Relaxed point defects in SrBi2O4 (C2/m)

Each is one defect in a periodic cell, named by the atoms that it adds and removes. Nearby atoms may have rearranged, and its site needn't be the most stable one. Unless it was free, the lattice is the bulk crystal's, which may come from another functional.

Ru in place of one Bi atom (Bi15O32RuSr8, charge +3, atomic moments summing to 1.8 μB), loosely relaxed in r2SCAN+rVV10:
56
Lattice="0.4813 -8.6559 -5.9718 -0.4813 -8.6559 5.9718 -9.1273 -2.164 -6.1495" pbc="T T T"
Sr -3.831 -8.601 -7.591
Bi -6.95 -6.542 -7.496
Bi -6.906 -10.842 -7.275
Bi -7.026 -15.155 -7.224
O -4.969 -6.427 -7.1
O -4.895 -10.806 -6.979
O -1.116 -8.845 -6.902
O -7.03 -8.563 -6.656
O -7.001 -12.994 -6.511
O -1.451 -10.823 -5.38
O -7.357 -6.122 -5.411
O -7.403 -2.557 -5.376
O -7.537 -15.243 -5.087
O -7.39 -10.726 -5.128
O -3.569 -8.606 -5.118
O -3.636 -13 -4.952
Bi -1.592 -8.553 -4.74
Bi -7.827 -17.383 -4.572
Bi -7.764 -8.589 -4.643
Sr -4.699 -6.413 -4.571
Bi -7.877 -12.958 -4.534
Sr -4.713 -10.763 -4.466
Sr -4.756 -15.221 -4.425
Bi -7.843 -4.358 -4.303
O -6.063 -17.409 -3.524
O -6.062 -8.543 -3.516
O -6.017 -4.327 -3.406
O -6.233 -13.007 -3.305
O -2.938 -15.174 -2.665
O -2.986 -10.774 -2.636
O -3.062 -6.458 -2.626
O -2.684 -2.162 -2.488
O -9.419 -13.031 -1.817
Sr -4.224 -12.953 -1.712
Bi -1.19 -15.169 -1.601
Bi -1.213 -10.77 -1.612
Sr -4.318 -8.639 -1.607
Bi -1.293 -6.442 -1.603
Bi -7.485 -10.77 -1.483
Sr -4.399 -4.445 -1.488
Ru -1.493 -2.181 -1.182
O -5.506 -10.854 -1.085
O -1.52 -13.01 -1.043
O -1.587 -8.59 -1.015
O -5.522 -6.57 -0.893
O -1.692 -4.155 -0.905
O -7.666 -8.768 -0.639
O -1.879 -15.182 0.418
O -1.851 -10.801 0.431
O -2.009 -6.444 0.409
O -3.983 -12.935 0.801
O -4.018 -8.726 0.922
Bi -1.977 -12.948 1.11
Bi -2.006 -8.65 1.149
Bi -2.115 -4.446 1.279
Sr -5.225 -10.868 1.389

Ru in place of one Bi atom (Bi15O32RuSr8, charge -3), relaxed in r2SCAN+rVV10:
56
Lattice="0.4813 -8.6559 -5.9718 -0.4813 -8.6559 5.9718 -9.1273 -2.164 -6.1495" pbc="T T T"
Sr -3.989 -8.673 -7.634
Bi -7.178 -15.072 -7.2
Bi -7.159 -6.565 -7.216
O -5.232 -10.808 -7.054
O -5.117 -6.458 -7.012
Ru -7.11 -10.814 -6.787
O -7.503 -4.354 -6.613
O -7.232 -8.734 -6.469
O -7.125 -12.907 -6.419
O -1.247 -10.819 -5.611
O -3.544 -13.004 -5.185
O -3.54 -8.654 -5.179
O -7.998 -10.817 -5.095
O -7.471 -6.503 -5.051
O -7.455 -2.171 -5.112
O -7.499 -15.144 -5.026
Bi -1.505 -8.657 -4.942
Sr -4.74 -10.827 -4.584
Sr -4.773 -15.153 -4.541
Sr -4.737 -6.489 -4.541
Bi -7.865 -17.339 -4.429
Bi -7.892 -13.011 -4.387
Bi -7.898 -8.615 -4.39
Bi -7.85 -4.316 -4.429
O -5.955 -17.265 -3.661
O -5.925 -4.388 -3.689
O -6.002 -8.816 -3.559
O -6.012 -12.831 -3.515
O -3.171 -15.109 -2.631
O -3.101 -10.827 -2.639
O -3.144 -6.477 -2.619
O -3.243 -2.184 -2.543
Bi -1.271 -15.154 -1.796
Bi -1.206 -10.758 -1.758
Bi -1.248 -6.516 -1.759
Bi -1.316 -2.176 -1.779
Sr -4.337 -12.956 -1.675
Sr -4.367 -8.682 -1.658
Sr -4.491 -4.321 -1.654
Bi -7.602 -10.829 -1.296
O -1.698 -17.319 -1.127
O -1.565 -12.972 -1.122
O -1.765 -8.648 -1.114
O -5.615 -6.547 -1.052
O -1.64 -4.338 -1.105
O -5.579 -10.826 -0.968
O -7.974 -8.636 -0.633
O -1.731 -15.154 0.34
O -1.602 -10.814 0.393
O -1.635 -6.488 0.396
O -3.967 -12.962 0.777
O -4.011 -8.658 0.811
Bi -1.935 -12.996 1.036
Bi -1.988 -4.329 1.05
Bi -1.96 -8.648 1.065
Sr -5.26 -10.817 1.471

Ru in place of one Bi atom (Bi15O32RuSr8, atomic moments summing to 1 μB), loosely relaxed in r2SCAN+rVV10:
56
Lattice="0.4813 -8.6559 -5.9718 -0.4813 -8.6559 5.9718 -9.1273 -2.164 -6.1495" pbc="T T T"
Sr -3.907 -8.624 -7.595
Bi -7.116 -15.155 -7.257
Bi -7.062 -10.824 -7.273
Bi -7.124 -6.45 -7.252
O -5.04 -10.819 -7.005
O -5.11 -6.529 -6.985
O -7.313 -12.985 -6.59
O -7.321 -8.656 -6.611
O -7.051 -4.326 -6.498
O -1.128 -10.822 -5.487
O -7.482 -15.143 -5.104
O -3.543 -12.974 -5.111
O -7.41 -10.822 -5.117
O -3.536 -8.673 -5.115
O -7.514 -6.499 -5.108
O -7.503 -2.157 -5.097
Bi -1.523 -8.609 -4.858
Bi -7.842 -17.305 -4.493
Sr -4.754 -15.162 -4.504
Bi -7.851 -12.977 -4.495
Sr -4.766 -10.822 -4.504
Bi -7.826 -8.668 -4.516
Sr -4.75 -6.476 -4.527
Bi -7.809 -4.331 -4.492
O -5.994 -17.33 -3.588
O -6.004 -8.622 -3.571
O -6.031 -13.002 -3.538
O -6.002 -4.329 -3.512
O -2.964 -2.174 -2.682
O -3.147 -15.154 -2.587
O -3.142 -10.833 -2.59
O -3.141 -6.47 -2.6
Bi -1.309 -15.205 -1.684
Bi -1.288 -10.827 -1.718
Bi -1.305 -6.433 -1.69
Sr -4.422 -12.979 -1.625
Sr -4.372 -8.653 -1.648
Sr -4.386 -4.373 -1.61
Ru -1.743 -2.166 -1.373
Bi -7.618 -10.854 -1.277
O -1.709 -17.435 -1.063
O -1.587 -13.016 -1.084
O -1.592 -8.629 -1.095
O -1.711 -4.21 -1.061
O -5.604 -10.766 -1.019
O -5.587 -6.51 -0.986
O -7.863 -8.662 -0.622
O -1.842 -15.179 0.39
O -1.815 -10.821 0.362
O -1.838 -6.464 0.385
O -3.996 -12.956 0.827
O -3.987 -8.681 0.831
Bi -1.981 -12.955 1.073
Bi -1.972 -8.685 1.065
Bi -2.008 -4.38 1.114
Sr -5.258 -10.82 1.428

Ru in place of one Bi atom (Bi15O32RuSr8, charge +2, atomic moments summing to 0.9 μB), loosely relaxed in r2SCAN+rVV10:
56
Lattice="0.4813 -8.6559 -5.9718 -0.4813 -8.6559 5.9718 -9.1273 -2.164 -6.1495" pbc="T T T"
Sr -3.806 -8.628 -7.599
Bi -6.985 -6.533 -7.486
Bi -6.946 -10.839 -7.254
Bi -7.041 -15.145 -7.21
O -4.996 -6.431 -7.1
O -4.939 -10.804 -6.959
O -7.083 -8.567 -6.642
O -7.055 -12.99 -6.496
O -1.456 -10.824 -5.429
O -7.349 -6.134 -5.387
O -7.397 -2.544 -5.35
O -7.543 -15.241 -5.07
O -7.416 -10.727 -5.102
O -3.536 -8.608 -5.126
O -3.607 -12.997 -4.962
Bi -1.534 -8.594 -4.802
Bi -7.825 -17.392 -4.561
Bi -7.774 -8.582 -4.618
Sr -4.685 -6.431 -4.576
Bi -7.898 -12.961 -4.502
Sr -4.694 -10.758 -4.47
Sr -4.742 -15.205 -4.423
Bi -7.857 -4.357 -4.302
O -6.05 -17.419 -3.531
O -6.043 -8.54 -3.532
O -6.029 -4.325 -3.401
O -6.227 -13.011 -3.312
O -2.975 -15.196 -2.643
O -3.021 -10.774 -2.614
O -3.104 -6.448 -2.606
O -2.774 -2.162 -2.443
O -9.292 -13.021 -1.708
Sr -4.223 -12.967 -1.714
Bi -1.198 -15.196 -1.629
Bi -1.233 -10.77 -1.616
Sr -4.33 -8.632 -1.609
Bi -1.304 -6.423 -1.636
Bi -7.511 -10.79 -1.47
Sr -4.365 -4.408 -1.504
Ru -1.436 -2.182 -1.243
O -5.525 -10.876 -1.066
O -1.558 -17.441 -0.988
O -1.536 -12.999 -1.044
O -1.607 -8.601 -1.016
O -1.654 -4.209 -0.963
O -5.535 -6.547 -0.887
O -7.673 -8.766 -0.631
O -1.838 -15.176 0.412
O -1.851 -10.801 0.437
O -1.961 -6.447 0.406
O -3.983 -12.952 0.794
O -4.022 -8.709 0.903
Bi -1.972 -12.961 1.101
Bi -2.007 -8.637 1.14
Bi -2.063 -4.399 1.215
Sr -5.186 -10.868 1.413

Ru in place of one Bi atom (Bi15O32RuSr8, charge +3, atomic moments summing to 1.8 μB), loosely relaxed in HSE06:
56
Lattice="0.4813 -8.6559 -5.9718 -0.4813 -8.6559 5.9718 -9.1273 -2.164 -6.1495" pbc="T T T"
Sr -3.852 -8.599 -7.577
Bi -6.967 -6.556 -7.442
Bi -7.052 -15.157 -7.181
Bi -6.924 -10.844 -7.239
O -5 -6.436 -7.075
O -4.927 -10.809 -6.963
O -1.125 -8.851 -6.91
O -7.075 -8.561 -6.64
O -7.048 -12.995 -6.514
O -1.429 -10.822 -5.383
O -7.37 -6.111 -5.381
O -7.419 -2.575 -5.346
O -7.541 -15.244 -5.067
O -7.388 -10.726 -5.117
O -3.533 -8.599 -5.131
O -3.605 -13.006 -4.969
Bi -1.562 -8.54 -4.784
Bi -7.741 -8.606 -4.613
Sr -4.666 -6.408 -4.567
Bi -7.803 -17.366 -4.537
Bi -7.851 -12.956 -4.516
Sr -4.684 -10.758 -4.471
Sr -4.725 -15.227 -4.43
Bi -7.801 -4.359 -4.258
O -6.031 -17.413 -3.548
O -6.028 -8.541 -3.546
O -6.184 -13.008 -3.356
O -5.972 -4.325 -3.42
O -2.98 -15.181 -2.63
O -3.037 -10.77 -2.602
O -3.1 -6.451 -2.591
O -2.696 -2.159 -2.465
O -9.462 -13.038 -1.843
Sr -4.254 -12.954 -1.712
Bi -1.245 -10.767 -1.657
Bi -1.22 -15.172 -1.627
Sr -4.337 -8.632 -1.607
Bi -1.32 -6.436 -1.626
Sr -4.426 -4.456 -1.474
Bi -7.507 -10.76 -1.429
Ru -1.513 -2.181 -1.175
O -1.518 -13.01 -1.082
O -5.541 -10.843 -1.06
O -1.58 -8.586 -1.052
O -5.559 -6.572 -0.877
O -1.714 -4.147 -0.91
O -7.71 -8.775 -0.614
O -1.834 -15.175 0.4
O -1.803 -10.799 0.393
O -1.965 -6.447 0.395
O -3.951 -12.929 0.779
O -3.98 -8.731 0.895
Bi -1.949 -12.939 1.054
Bi -1.977 -8.66 1.096
Bi -2.095 -4.454 1.24
Sr -5.196 -10.867 1.382

Ru in place of one Bi atom (Bi15O32RuSr8, charge +2, atomic moments summing to 0.9 μB), loosely relaxed in HSE06:
56
Lattice="0.4813 -8.6559 -5.9718 -0.4813 -8.6559 5.9718 -9.1273 -2.164 -6.1495" pbc="T T T"
Sr -3.821 -8.639 -7.589
Bi -7.006 -6.55 -7.431
Bi -7.069 -15.143 -7.171
Bi -6.978 -10.84 -7.22
O -5.033 -6.444 -7.072
O -4.985 -10.806 -6.942
O -7.142 -8.565 -6.628
O -7.119 -12.989 -6.503
O -1.445 -10.823 -5.416
O -7.367 -6.124 -5.357
O -7.426 -2.558 -5.32
O -7.546 -15.242 -5.055
O -7.422 -10.726 -5.092
O -3.497 -8.6 -5.141
O -3.563 -13.003 -4.987
Bi -1.505 -8.584 -4.834
Bi -7.752 -8.599 -4.586
Sr -4.653 -6.428 -4.571
Bi -7.801 -17.375 -4.528
Bi -7.87 -12.96 -4.482
Sr -4.658 -10.759 -4.479
Sr -4.707 -15.207 -4.43
Bi -7.818 -4.357 -4.256
O -6.015 -17.422 -3.561
O -6.005 -8.544 -3.569
O -6.166 -13.009 -3.381
O -5.985 -4.32 -3.419
O -3.021 -15.208 -2.598
O -3.078 -10.77 -2.575
O -3.143 -6.438 -2.563
O -2.792 -2.162 -2.421
Bi -1.229 -15.206 -1.651
O -9.323 -13.029 -1.715
Sr -4.259 -12.969 -1.709
Bi -1.265 -10.77 -1.665
Bi -1.329 -6.414 -1.655
Sr -4.35 -8.624 -1.609
Sr -4.383 -4.403 -1.496
Bi -7.538 -10.778 -1.413
Ru -1.453 -2.183 -1.231
O -1.539 -13 -1.09
O -1.597 -8.598 -1.059
O -1.563 -17.451 -0.989
O -5.567 -10.866 -1.038
O -1.664 -4.199 -0.965
O -5.574 -6.541 -0.875
O -7.721 -8.771 -0.61
O -1.785 -15.169 0.395
O -1.797 -10.8 0.395
O -1.902 -6.452 0.391
O -3.95 -12.95 0.774
O -3.978 -8.708 0.871
Bi -1.942 -12.953 1.041
Bi -1.972 -8.648 1.083
Bi -2.035 -4.405 1.182
Sr -5.151 -10.864 1.404

Ru in place of one Bi atom (Bi15O32RuSr8, charge +1, atomic moments summing to 1.8 μB), relaxed in HSE06:
56
Lattice="0.4813 -8.6559 -5.9718 -0.4813 -8.6559 5.9718 -9.1273 -2.164 -6.1495" pbc="T T T"
Sr -4.045 -8.508 -7.609
Bi -7.048 -10.833 -7.279
Bi -7.154 -15.132 -7.224
Bi -7.296 -6.497 -7.226
O -5.02 -10.82 -7.142
O -5.277 -6.342 -6.952
O -8.186 -4.331 -6.666
O -7.267 -12.974 -6.587
O -7.278 -8.645 -6.6
O -3.393 -12.996 -5.281
O -1.219 -10.816 -5.344
O -3.42 -8.626 -5.269
O -7.499 -15.133 -5.1
O -7.302 -10.808 -5.14
O -7.538 -6.455 -5.099
O -7.582 -2.211 -5.064
Bi -1.443 -8.558 -4.863
Sr -4.659 -15.143 -4.563
Sr -4.588 -10.83 -4.62
Bi -7.838 -17.275 -4.478
Bi -7.716 -12.946 -4.489
Bi -7.724 -8.689 -4.506
Sr -4.72 -6.46 -4.545
Bi -7.97 -4.349 -4.427
O -5.852 -13.003 -3.692
O -5.879 -8.628 -3.669
O -6.052 -4.335 -3.676
O -5.984 -17.306 -3.643
O -3.129 -6.408 -2.559
O -3.16 -15.243 -2.527
O -3.23 -10.812 -2.515
O -2.521 -2.16 -2.34
Bi -1.301 -15.146 -1.695
Bi -1.345 -10.823 -1.739
Bi -1.295 -6.515 -1.692
Sr -4.418 -4.406 -1.686
Sr -4.436 -12.953 -1.624
Sr -4.474 -8.726 -1.623
Bi -7.833 -10.815 -1.227
Ru -1.188 -2.163 -1.179
O -1.653 -12.997 -1.107
O -1.648 -8.655 -1.105
O -5.632 -6.524 -1.015
O -1.196 -17.431 -0.922
O -5.813 -10.949 -0.945
O -1.216 -4.21 -0.94
O -7.907 -8.666 -0.597
O -1.802 -15.146 0.36
O -1.706 -10.824 0.365
O -1.814 -6.498 0.363
O -3.977 -8.759 0.83
O -3.965 -12.896 0.872
Bi -1.972 -8.71 1.046
Bi -1.956 -12.943 1.051
Bi -1.899 -4.425 1.095
Sr -5.338 -10.838 1.425

Ru in place of one Bi atom (Bi15O32RuSr8, atomic moments summing to 1 μB), loosely relaxed in HSE06:
56
Lattice="0.4813 -8.6559 -5.9718 -0.4813 -8.6559 5.9718 -9.1273 -2.164 -6.1495" pbc="T T T"
Sr -3.935 -8.62 -7.589
Bi -7.144 -15.157 -7.203
Bi -7.09 -10.827 -7.22
Bi -7.153 -6.463 -7.201
O -5.08 -10.82 -6.987
O -5.151 -6.527 -6.961
O -7.35 -12.988 -6.56
O -7.361 -8.663 -6.577
O -7.139 -4.331 -6.487
O -1.099 -10.818 -5.474
O -7.493 -15.147 -5.072
O -3.502 -12.97 -5.138
O -7.418 -10.825 -5.086
O -3.496 -8.672 -5.141
O -7.52 -6.502 -5.077
O -7.51 -2.162 -5.066
Bi -1.494 -8.615 -4.909
Bi -7.816 -17.309 -4.462
Sr -4.722 -15.16 -4.509
Bi -7.826 -12.979 -4.47
Sr -4.73 -10.821 -4.512
Bi -7.802 -8.669 -4.486
Sr -4.716 -6.479 -4.527
Bi -7.787 -4.333 -4.458
O -5.958 -17.329 -3.619
O -5.996 -13.002 -3.577
O -5.969 -8.626 -3.607
O -5.96 -4.329 -3.55
O -2.991 -2.168 -2.661
O -3.175 -15.155 -2.557
O -3.178 -10.83 -2.554
O -3.168 -6.472 -2.569
Bi -1.33 -15.201 -1.71
Bi -1.315 -10.825 -1.748
Bi -1.325 -6.434 -1.715
Sr -4.446 -12.982 -1.632
Sr -4.404 -8.654 -1.647
Sr -4.41 -4.375 -1.609
Ru -1.768 -2.164 -1.368
Bi -7.65 -10.849 -1.226
O -1.701 -17.425 -1.087
O -1.581 -13.01 -1.119
O -1.587 -8.629 -1.13
O -1.701 -4.214 -1.086
O -5.647 -10.773 -0.999
O -5.626 -6.511 -0.965
O -7.899 -8.663 -0.587
O -1.764 -10.819 0.335
O -1.8 -15.175 0.359
O -1.795 -6.46 0.354
O -3.96 -12.954 0.793
O -3.949 -8.679 0.799
Bi -1.956 -12.954 1.016
Bi -1.947 -8.681 1.009
Bi -1.98 -4.368 1.063
Sr -5.226 -10.817 1.423

Ru in place of one Bi atom (Bi15O32RuSr8, charge -1, atomic moments summing to 1.9 μB), relaxed in HSE06:
56
Lattice="0.4813 -8.6559 -5.9718 -0.4813 -8.6559 5.9718 -9.1273 -2.164 -6.1495" pbc="T T T"
Sr -3.89 -8.684 -7.606
Bi -7.144 -15.152 -7.207
Bi -7.136 -10.822 -7.215
Bi -7.161 -6.452 -7.194
O -5.13 -10.815 -6.964
O -5.158 -6.565 -6.967
O -7.41 -12.986 -6.564
O -7.415 -8.662 -6.572
O -7.068 -4.335 -6.456
O -0.795 -10.819 -5.383
O -7.496 -15.145 -5.075
O -3.5 -12.932 -5.12
O -7.466 -10.827 -5.079
O -3.489 -8.709 -5.128
O -7.524 -6.505 -5.07
O -7.52 -2.161 -5.069
Bi -1.468 -8.682 -4.917
Bi -7.814 -17.312 -4.467
Sr -4.707 -15.146 -4.513
Bi -7.866 -12.988 -4.467
Sr -4.752 -10.817 -4.504
Bi -7.84 -8.66 -4.479
Sr -4.703 -6.486 -4.531
Bi -7.783 -4.33 -4.439
O -5.953 -17.33 -3.63
O -6.03 -13.003 -3.578
O -5.992 -8.623 -3.618
O -5.925 -4.328 -3.551
O -2.963 -2.17 -2.853
O -3.187 -10.83 -2.552
O -3.185 -15.155 -2.537
O -3.18 -6.472 -2.549
Bi -1.319 -10.824 -1.751
Bi -1.332 -15.206 -1.685
Sr -4.449 -12.996 -1.653
Sr -4.408 -8.64 -1.668
Bi -1.329 -6.43 -1.691
Sr -4.363 -4.304 -1.628
Ru -1.816 -2.164 -1.36
Bi -7.658 -10.87 -1.224
O -1.744 -17.406 -1.087
O -1.584 -13.003 -1.106
O -1.599 -8.635 -1.113
O -1.74 -4.232 -1.084
O -5.651 -10.772 -1.034
O -5.63 -6.481 -0.962
O -7.884 -8.663 -0.591
O -1.786 -10.818 0.325
O -1.751 -15.173 0.392
O -1.757 -6.461 0.388
O -3.972 -13 0.739
O -3.972 -8.638 0.753
Bi -1.98 -12.937 1.042
Bi -1.979 -8.698 1.039
Bi -1.957 -4.299 1.056
Sr -5.186 -10.829 1.41
